Relaxed crystal structures

HfVI6 (P-31m), relaxed in r2SCAN+U:
{"group": "P-31m", "cell": {"a": 7.456, "c": 6.834}, "sites": [["Hf", "1a", 0, 0, 0], ["V", "1b", 0, 0, 0.5], ["I", "6k", 0.3066, 0, 0.2487]]}

HfVI6 (R3), relaxed in r2SCAN+U:
{"group": "R3", "cell": {"a": 7.2, "c": 21.136}, "sites": [["Hf", "3a", 0, 0, 0.3333], ["V", "3a", 0, 0, 0.6664], ["I", "9b", 0.3145, 0.3314, 0.4113], ["I", "9b", 0.6826, 0.6638, 0.5885]]}

Li2Fe2Si4O11 (P-1), relaxed in r2SCAN+U:
{"group": "P-1", "cell": {"a": 6.992, "b": 7.456, "c": 8.673, "alpha": 99.78, "beta": 101.13, "gamma": 103.85}, "sites": [["Li", "2i", 0.105, 0.2934, 0.1981], ["Li", "2i", 0.3719, 0.7593, 0.8434], ["Fe", "2i", 0.1262, 0.8835, 0.6027], ["Fe", "2i", 0.3818, 0.1236, 0.3906], ["Si", "2i", 0.0259, 0.7231, 0.2282], ["Si", "2i", 0.2578, 0.1111, 0.9671], ["Si", "2i", 0.2635, 0.4746, 0.5981], ["Si", "2i", 0.4618, 0.7269, 0.2311], ["O", "2i", 0.0832, 0.9104, 0.3708], ["O", "2i", 0.1009, 0.2423, 0.9375], ["O", "2i", 0.1054, 0.4589, 0.7197], ["O", "2i", 0.1758, 0.9054, 0.8451], ["O", "2i", 0.1796, 0.3114, 0.4352], ["O", "2i", 0.2159, 0.656, 0.1832], ["O", "2i", 0.3113, 0.1215, 0.1552], ["O", "2i", 0.3178, 0.6946, 0.5915], ["O", "2i", 0.4379, 0.086, 0.6264], ["O", "2i", 0.474, 0.2314, 0.9341], ["O", "2i", 0.4675, 0.4494, 0.7149]]}

Ag5Cr2F12 (C2/m), relaxed in r2SCAN+U:
{"group": "C2/m", "cell": {"a": 12.905, "b": 6.003, "c": 7.413, "beta": 108.7}, "sites": [["Ag", "2a", 0, 0, 0], ["Ag", "4i", 0.3014, 0, 0.6885], ["Ag", "4i", 0.2879, 0, 0.1035], ["Cr", "4h", 0, 0.2507, 0.5], ["F", "4i", -0.005, 0, 0.3326], ["F", "4i", 0.5047, 0, 0.6722], ["F", "8j", 0.131, 0.2361, 0.0569], ["F", "8j", 0.153, 0.2606, 0.5739]]}

Ag5Cr2F12 (P-1), relaxed in r2SCAN+U:
{"group": "P-1", "cell": {"a": 5.528, "b": 5.774, "c": 8.363, "alpha": 91.54, "beta": 91.66, "gamma": 89.59}, "sites": [["Cr", "1a", 0, 0, 0], ["Cr", "1h", 0.5, 0.5, 0.5], ["Ag", "1b", 0, 0, 0.5], ["Ag", "2i", 0.522, 0.9149, 0.2155], ["Ag", "2i", 0.9602, 0.4411, 0.2244], ["F", "2i", 0.0959, 0.0337, 0.2201], ["F", "2i", 0.7168, 0.1751, 0.0433], ["F", "2i", 0.1681, 0.2749, 0.9586], ["F", "2i", 0.3313, 0.5874, 0.3105], ["F", "2i", 0.7672, 0.6772, 0.4332], ["F", "2i", 0.3593, 0.7639, 0.6049]]}
